Relaxed structures from a DFT study of Fe on Si's site at the 90° Shockley partial in Si (Fd-3m)

They can include metastable forms and reference structures, such as a clean host or a free molecule. Learned potentials proposed many of the starting structures, and made any amorphous part.

The defect in the dipole's cell (FeSi575, charge -1, net moment 3 μB), relaxed in r2SCAN:
576
Lattice="18.8602 -18.9094 0.0129 21.0645 18.9094 -0.0214 0 0 15.3992" pbc="T T T"
Si 19.639 -16.152 0.023
Si 21.827 -15.352 0.021
Si 15.068 -13.004 0.016
Si 21.737 -12.995 0.014
Si 17.289 -12.206 0.018
Si 23.92 -12.167 0.011
Si 10.55 -9.874 0.018
Si 17.261 -9.84 0.013
Si 23.894 -9.827 0.006
Si 19.487 -9.054 0.01
Si 19.52 -6.692 0.01
Si 28.324 -5.951 0.009
Si 8.258 -5.887 0.011
Si 15.07 -5.897 0.005
Si 21.748 -5.903 0.005
Si 28.376 -3.619 0.005
Si 34.764 -3.587 0.013
Si 8.184 -3.513 0
Si 15.169 -3.53 0.003
Si 21.859 -3.543 0.005
Si 3.675 -2.76 0.024
Si 17.444 -2.755 0.003
Si 17.746 -0.405 0.011
Si 36.656 -0.409 -0.004
Si 1.081 0.395 0.038
Si 20.266 2.748 0.004
Si 34.004 2.699 0.021
Si 7.342 2.79 0.002
Si 13.747 2.896 0.015
Si 29.363 3.392 0.04
Si 22.519 3.539 0.004
Si 36.215 3.54 0.004
Si 15.955 3.61 0.005
Si 29.374 5.799 0.024
Si 16.015 5.946 0.008
Si 22.622 5.898 0.003
Si 31.614 6.633 0.004
Si 18.226 6.716 0.002
Si 24.868 6.669 0.007
Si 24.894 9.038 0.004
Si 18.243 9.063 0.006
Si 13.841 9.846 0.024
Si 27.13 9.821 0.015
Si 20.453 9.852 0
Si 20.415 12.208 0
Si 27.102 12.198 0.003
Si 15.997 12.979 0.003
Si 22.626 12.994 -0.002
Si 22.53 15.353 -0.001
Si 18.078 16.142 0.002
Si 30.509 -2.717 0.069
Si 3.347 -0.4 0.085
Si 7.631 0.427 0.073
Si 13.807 12.183 0.054
Si 13.351 0.614 0.262
Fe 31.208 -0.525 0.639
Si 11.138 0.617 1.254
Si 11.72 -3.426 1.806
Si 33.252 -0.505 1.849
Si 10.581 2.868 1.759
Si 16.32 -16.145 1.945
Si 18.521 -15.347 1.948
Si 18.423 -12.99 1.94
Si 25.027 -12.959 1.922
Si 13.902 -12.254 1.941
Si 20.63 -12.2 1.937
Si 13.896 -9.863 1.931
Si 20.598 -9.843 1.932
Si 27.189 -9.814 1.903
Si 16.134 -9.061 1.94
Si 29.407 -9.082 1.923
Si 9.432 -9.047 1.944
Si 22.805 -9.044 1.932
Si 29.401 -6.76 1.924
Si 16.168 -6.685 1.94
Si 22.836 -6.694 1.929
Si 9.435 -6.642 1.931
Si 18.415 -5.906 1.935
Si 25.051 -5.914 1.92
Si 11.686 -5.826 1.869
Si 25.148 -3.563 1.921
Si 18.521 -3.542 1.937
Si 20.774 -2.752 1.926
Si 27.368 -2.812 1.941
Si 14.057 -2.701 1.907
Si 27.767 -0.48 1.869
Si 21.062 -0.401 1.909
Si 23.34 0.382 1.855
Si 37.7 0.403 1.921
Si 23.634 2.733 1.915
Si 4.077 2.76 1.936
Si 16.97 2.758 1.934
Si 32.752 3.388 1.94
Si 19.197 3.548 1.93
Si 25.932 3.473 1.91
Si 6.228 3.608 1.906
Si 12.714 3.733 1.919
Si 32.73 5.798 1.928
Si 19.298 5.904 1.927
Si 25.997 5.853 1.918
Si 12.735 6.04 1.928
Si 14.948 6.749 1.932
Si 21.524 6.696 1.926
Si 8.344 6.772 1.86
Si 28.27 9.017 1.937
Si 14.947 9.078 1.94
Si 21.554 9.057 1.926
Si 23.781 9.842 1.925
Si 17.147 9.86 1.928
Si 17.104 12.205 1.927
Si 23.753 12.208 1.925
Si 19.3 12.994 1.925
Si 25.977 13.005 1.927
Si 19.198 15.345 1.92
Si 21.387 16.143 1.92
Si 21.073 18.503 1.929
Si 31.57 -5.921 1.991
Si 31.508 -3.567 2.019
Si 4.831 -3.538 1.951
Si 33.7 -2.809 1.958
Si 7.055 -2.708 1.958
Si 14.532 -0.372 2.007
Si 4.479 0.412 2.004
Si 16.75 0.403 1.957
Si 30.447 2.569 2.007
Si 28.26 6.614 1.955
Si 6.793 -0.341 2.108
Si 30.01 0.219 2.43
Si 11.236 -0.342 3.462
Si 26.585 0.337 3.735
Si 9.47 3.685 3.694
Si 26.09 -9.069 3.836
Si 12.776 -9.034 3.848
Si 26.094 -6.742 3.847
Si 12.792 -6.634 3.825
Si 21.854 -3.548 3.846
Si 24.083 -2.762 3.839
Si 10.658 -2.649 3.753
Si 24.342 -0.411 3.802
Si 36.608 -0.406 3.824
Si 34.329 0.369 3.754
Si 13.688 2.784 3.825
Si 22.531 3.535 3.838
Si 36.223 3.543 3.846
Si 22.632 5.9 3.843
Si 9.452 6.01 3.762
Si 18.208 6.694 3.849
Si 24.881 6.675 3.838
Si 11.644 6.778 3.849
Si 18.233 9.045 3.847
Si 24.911 9.053 3.844
Si 20.407 12.197 3.848
Si 27.145 12.246 3.847
Si 22.616 12.984 3.847
Si 22.513 15.342 3.844
Si 18.094 16.149 3.846
Si 19.646 -16.147 3.873
Si 21.832 -15.344 3.872
Si 15.073 -13.003 3.863
Si 21.735 -12.993 3.863
Si 17.294 -12.209 3.864
Si 23.927 -12.195 3.857
Si 10.548 -9.876 3.865
Si 23.891 -9.852 3.853
Si 17.266 -9.845 3.86
Si 19.49 -9.058 3.857
Si 19.523 -6.698 3.855
Si 28.309 -6.038 3.852
Si 15.054 -5.87 3.863
Si 21.748 -5.904 3.852
Si 8.321 -5.807 3.864
Si 28.327 -3.732 3.865
Si 34.794 -3.595 3.875
Si 15.128 -3.493 3.868
Si 8.309 -3.392 3.855
Si 3.651 -2.768 3.866
Si 17.422 -2.742 3.863
Si 3.332 -0.407 3.873
Si 17.728 -0.392 3.917
Si 1.098 0.402 3.852
Si 13.433 0.426 3.899
Si 20.001 0.396 3.864
Si 20.277 2.748 3.85
Si 27.011 2.673 3.864
Si 34.005 2.723 3.851
Si 7.297 2.892 3.857
Si 29.351 3.376 3.947
Si 15.904 3.558 3.854
Si 29.368 5.79 3.902
Si 15.992 5.912 3.854
Si 31.612 6.629 3.856
Si 11.637 9.099 3.853
Si 13.847 9.849 3.862
Si 20.443 9.84 3.85
Si 27.152 9.853 3.852
Si 13.82 12.18 3.877
Si 16.009 12.973 3.862
Si 30.453 -2.85 4.021
Si 7.706 0.602 4.124
Si 29.89 -0.621 4.644
Si 9.909 0.607 5.125
Si 27.672 -0.619 5.556
Si 10.448 2.852 5.627
Si 11.709 -3.435 5.739
Si 33.438 -0.424 5.749
Si 23.323 0.397 5.747
Si 37.724 0.4 5.738
Si 8.358 6.748 5.712
Si 16.307 -16.152 5.798
Si 18.513 -15.356 5.799
Si 18.416 -12.997 5.793
Si 25.025 -12.945 5.795
Si 13.943 -12.206 5.788
Si 20.624 -12.208 5.79
Si 20.588 -9.853 5.786
Si 13.916 -9.831 5.773
Si 27.195 -9.828 5.757
Si 9.429 -9.052 5.79
Si 22.795 -9.061 5.778
Si 29.401 -9.063 5.791
Si 16.151 -9.047 5.782
Si 16.181 -6.68 5.777
Si 22.815 -6.716 5.779
Si 29.399 -6.742 5.798
Si 9.432 -6.65 5.787
Si 31.602 -5.993 5.834
Si 18.425 -5.904 5.778
Si 25.025 -5.947 5.772
Si 11.679 -5.834 5.763
Si 4.815 -3.554 5.782
Si 25.082 -3.613 5.775
Si 18.534 -3.545 5.775
Si 27.289 -2.904 5.769
Si 20.784 -2.75 5.772
Si 33.705 -2.789 5.794
Si 7.025 -2.711 5.772
Si 14.018 -2.695 5.816
Si 21.078 -0.401 5.776
Si 4.319 0.405 5.825
Si 16.593 0.409 5.841
Si 23.61 2.747 5.771
Si 4.08 2.771 5.785
Si 16.957 2.752 5.78
Si 19.193 3.541 5.771
Si 25.888 3.511 5.764
Si 32.864 3.513 5.8
Si 6.237 3.629 5.801
Si 12.661 3.586 5.752
Si 12.704 5.932 5.758
Si 19.296 5.901 5.773
Si 25.979 5.88 5.771
Si 32.786 5.883 5.782
Si 28.237 6.647 5.796
Si 14.914 6.708 5.776
Si 21.525 6.687 5.769
Si 21.554 9.048 5.771
Si 28.26 9.037 5.781
Si 14.93 9.052 5.784
Si 17.141 9.824 5.774
Si 23.781 9.83 5.77
Si 17.112 12.166 5.771
Si 23.748 12.196 5.769
Si 19.3 12.989 5.773
Si 25.969 12.99 5.769
Si 19.208 15.345 5.77
Si 21.398 16.144 5.772
Si 21.119 18.511 5.763
Si 31.577 -3.671 5.882
Si 6.528 -0.376 5.883
Si 14.27 -0.333 5.944
Si 30.644 2.673 5.887
Si 31.259 0.375 6.22
Si 9.814 -0.374 7.311
Si 26.741 0.332 7.542
Si 10.407 -2.683 7.597
Si 24.433 -0.41 7.637
Si 34.519 0.366 7.646
Si 9.466 3.674 7.587
Si 9.443 5.997 7.639
Si 19.646 -16.15 7.725
Si 21.832 -15.349 7.722
Si 15.073 -12.998 7.719
Si 21.741 -12.991 7.715
Si 17.294 -12.203 7.719
Si 23.925 -12.162 7.712
Si 10.548 -9.867 7.719
Si 17.262 -9.838 7.713
Si 23.9 -9.82 7.706
Si 12.784 -9.053 7.699
Si 19.487 -9.053 7.71
Si 26.107 -9.038 7.682
Si 12.813 -6.668 7.675
Si 19.518 -6.692 7.709
Si 26.128 -6.699 7.696
Si 8.257 -5.886 7.71
Si 15.069 -5.896 7.704
Si 21.745 -5.902 7.704
Si 28.341 -5.932 7.717
Si 28.386 -3.587 7.725
Si 34.805 -3.63 7.694
Si 8.183 -3.512 7.7
Si 15.169 -3.529 7.702
Si 21.848 -3.543 7.704
Si 3.677 -2.761 7.723
Si 17.442 -2.754 7.7
Si 24.081 -2.755 7.695
Si 17.746 -0.404 7.707
Si 36.731 -0.409 7.685
Si 1.098 0.397 7.744
Si 19.988 0.399 7.684
Si 20.264 2.749 7.701
Si 27.023 2.69 7.663
Si 34.019 2.703 7.728
Si 7.341 2.789 7.702
Si 13.748 2.896 7.713
Si 29.334 3.429 7.736
Si 22.516 3.54 7.697
Si 36.228 3.547 7.713
Si 15.956 3.611 7.702
Si 29.361 5.825 7.716
Si 16.015 5.948 7.702
Si 22.62 5.899 7.699
Si 31.609 6.642 7.704
Si 11.647 6.74 7.679
Si 18.227 6.714 7.7
Si 24.866 6.67 7.699
Si 24.893 9.039 7.7
Si 11.644 9.062 7.686
Si 18.245 9.06 7.703
Si 13.849 9.828 7.718
Si 20.455 9.848 7.698
Si 27.128 9.823 7.708
Si 13.825 12.159 7.747
Si 20.418 12.204 7.698
Si 27.101 12.199 7.699
Si 16.019 12.945 7.692
Si 22.628 12.991 7.697
Si 22.532 15.35 7.698
Si 18.103 16.134 7.697
Si 30.601 -2.85 7.844
Si 3.357 -0.4 7.788
Si 7.629 0.425 7.774
Si 13.354 0.613 7.961
Si 31.155 -0.613 8.381
Si 11.139 0.615 8.953
Si 33.345 -0.607 9.409
Si 11.72 -3.424 9.506
Si 10.582 2.867 9.458
Si 18.526 -15.347 9.649
Si 18.424 -12.99 9.641
Si 25.025 -12.962 9.622
Si 13.896 -12.258 9.642
Si 20.631 -12.199 9.637
Si 13.892 -9.865 9.631
Si 20.597 -9.843 9.632
Si 27.187 -9.822 9.603
Si 16.131 -9.064 9.64
Si 29.404 -9.098 9.621
Si 9.43 -9.043 9.644
Si 22.805 -9.044 9.632
Si 29.399 -6.779 9.627
Si 16.165 -6.687 9.64
Si 22.832 -6.693 9.628
Si 9.434 -6.638 9.631
Si 18.411 -5.907 9.635
Si 25.047 -5.911 9.62
Si 11.686 -5.824 9.57
Si 25.136 -3.56 9.62
Si 18.515 -3.543 9.637
Si 33.747 -2.901 9.64
Si 20.764 -2.751 9.626
Si 27.351 -2.79 9.648
Si 14.059 -2.699 9.607
Si 21.042 -0.399 9.611
Si 27.593 -0.432 9.567
Si 23.309 0.39 9.562
Si 37.719 0.401 9.632
Si 23.621 2.739 9.614
Si 4.078 2.758 9.637
Si 16.971 2.761 9.633
Si 32.732 3.378 9.64
Si 19.199 3.548 9.631
Si 25.914 3.488 9.611
Si 6.229 3.605 9.606
Si 12.715 3.73 9.619
Si 32.72 5.794 9.625
Si 19.298 5.905 9.628
Si 25.989 5.865 9.618
Si 12.737 6.037 9.627
Si 14.952 6.742 9.631
Si 21.525 6.695 9.626
Si 8.343 6.765 9.56
Si 28.265 9.029 9.633
Si 14.953 9.069 9.641
Si 21.554 9.056 9.627
Si 23.781 9.84 9.626
Si 17.152 9.851 9.629
Si 17.113 12.193 9.632
Si 23.752 12.206 9.627
Si 19.306 12.988 9.626
Si 25.977 13.002 9.628
Si 19.205 15.339 9.625
Si 21.392 16.14 9.622
Si 21.087 18.501 9.634
Si 16.327 -16.149 9.651
Si 31.592 -6.015 9.71
Si 4.83 -3.54 9.653
Si 7.054 -2.709 9.659
Si 14.536 -0.371 9.707
Si 4.479 0.411 9.711
Si 16.756 0.405 9.658
Si 30.378 2.644 9.72
Si 28.249 6.632 9.653
Si 31.572 -3.693 9.773
Si 6.793 -0.342 9.811
Si 29.784 0.339 9.986
Si 11.237 -0.342 11.162
Si 34.265 0.328 11.422
Si 9.471 3.681 11.394
Si 26.087 -9.072 11.535
Si 12.775 -9.034 11.548
Si 26.09 -6.746 11.543
Si 12.792 -6.633 11.525
Si 28.303 -6.042 11.545
Si 21.845 -3.55 11.545
Si 24.069 -2.76 11.539
Si 10.659 -2.649 11.454
Si 24.296 -0.405 11.517
Si 36.57 -0.416 11.498
Si 26.514 0.363 11.471
Si 33.985 2.693 11.54
Si 13.689 2.785 11.526
Si 22.531 3.536 11.546
Si 36.206 3.527 11.541
Si 22.632 5.901 11.548
Si 9.452 6.006 11.461
Si 24.881 6.676 11.546
Si 11.644 6.772 11.548
Si 24.911 9.053 11.547
Si 27.145 12.246 11.549
Si 22.511 15.34 11.549
Si 18.097 16.144 11.548
Si 19.647 -16.15 11.575
Si 21.832 -15.346 11.573
Si 15.064 -13.016 11.561
Si 21.734 -12.995 11.563
Si 17.286 -12.217 11.563
Si 23.925 -12.197 11.556
Si 10.547 -9.876 11.564
Si 17.261 -9.851 11.559
Si 23.889 -9.854 11.553
Si 19.486 -9.062 11.557
Si 19.519 -6.702 11.554
Si 15.053 -5.87 11.563
Si 21.742 -5.906 11.551
Si 8.321 -5.807 11.566
Si 28.326 -3.736 11.551
Si 34.802 -3.609 11.599
Si 15.128 -3.492 11.569
Si 8.309 -3.391 11.556
Si 3.65 -2.77 11.57
Si 17.422 -2.741 11.565
Si 3.328 -0.409 11.58
Si 17.729 -0.391 11.622
Si 1.092 0.399 11.564
Si 13.435 0.427 11.599
Si 20.003 0.397 11.575
Si 20.278 2.749 11.554
Si 26.988 2.694 11.568
Si 7.298 2.89 11.557
Si 15.905 3.558 11.555
Si 29.352 5.823 11.605
Si 15.993 5.911 11.558
Si 31.607 6.629 11.558
Si 18.209 6.695 11.553
Si 18.232 9.047 11.556
Si 11.638 9.091 11.553
Si 13.855 9.82 11.572
Si 20.443 9.839 11.553
Si 27.151 9.852 11.556
Si 13.835 12.141 11.604
Si 20.406 12.196 11.554
Si 16.013 12.96 11.566
Si 22.615 12.983 11.55
Si 30.461 -2.875 11.696
Si 29.32 3.431 11.664
Si 7.707 0.6 11.826
Si 29.903 -0.617 12.16
Si 9.911 0.607 12.825
Si 27.71 -0.628 13.202
Si 10.449 2.852 13.328
Si 11.71 -3.436 13.439
Si 33.366 -0.43 13.436
Si 37.665 0.388 13.439
Si 8.356 6.746 13.411
Si 16.296 -16.159 13.492
Si 18.504 -15.362 13.495
Si 18.411 -13.002 13.492
Si 25.023 -12.948 13.495
Si 13.935 -12.214 13.485
Si 20.619 -12.212 13.489
Si 20.585 -9.856 13.485
Si 13.913 -9.836 13.471
Si 27.192 -9.832 13.455
Si 9.43 -9.053 13.491
Si 16.148 -9.05 13.482
Si 22.792 -9.064 13.477
Si 29.398 -9.068 13.486
Si 9.433 -6.651 13.487
Si 16.18 -6.682 13.477
Si 22.813 -6.717 13.476
Si 29.393 -6.748 13.491
Si 31.591 -5.989 13.53
Si 18.425 -5.906 13.479
Si 25.022 -5.948 13.467
Si 11.68 -5.834 13.464
Si 4.816 -3.555 13.484
Si 25.082 -3.612 13.464
Si 18.534 -3.546 13.477
Si 27.288 -2.907 13.455
Si 20.786 -2.751 13.477
Si 33.668 -2.787 13.49
Si 7.025 -2.712 13.473
Si 14.018 -2.695 13.517
Si 21.081 -0.402 13.492
Si 4.319 0.405 13.526
Si 16.593 0.409 13.544
Si 23.328 0.395 13.48
Si 23.613 2.747 13.48
Si 4.08 2.769 13.485
Si 16.958 2.753 13.483
Si 19.193 3.541 13.475
Si 25.89 3.511 13.485
Si 32.843 3.489 13.49
Si 6.236 3.627 13.5
Si 12.661 3.587 13.453
Si 12.704 5.932 13.46
Si 19.296 5.901 13.476
Si 25.98 5.88 13.481
Si 32.78 5.865 13.478
Si 28.237 6.649 13.513
Si 14.915 6.705 13.483
Si 21.526 6.687 13.473
Si 14.931 9.046 13.5
Si 21.554 9.048 13.475
Si 28.26 9.037 13.489
Si 17.137 9.832 13.482
Si 23.781 9.83 13.474
Si 17.104 12.177 13.488
Si 23.748 12.196 13.471
Si 19.295 12.993 13.478
Si 25.97 12.989 13.472
Si 19.199 15.35 13.48
Si 21.391 16.145 13.476
Si 21.081 18.508 13.463
Si 31.537 -3.669 13.595
Si 6.528 -0.376 13.585
Si 14.269 -0.333 13.646
Si 30.621 2.653 13.551
Si 31.174 0.342 13.819
Si 9.816 -0.374 15.01
Si 26.847 0.302 15.25
Si 10.407 -2.683 15.297
Si 24.499 -0.419 15.344
Si 9.466 3.677 15.286
Si 9.443 6 15.339
Si 12.785 -9.056 15.398
Si 26.099 -9.047 15.38
Si 12.814 -6.67 15.375
Si 26.117 -6.712 15.391
Si 24.096 -2.756 15.394
Si 34.409 0.35 15.381
Si 19.987 0.397 15.392
Si 27.051 2.668 15.368
Si 11.646 6.745 15.38
Si 11.641 9.068 15.387
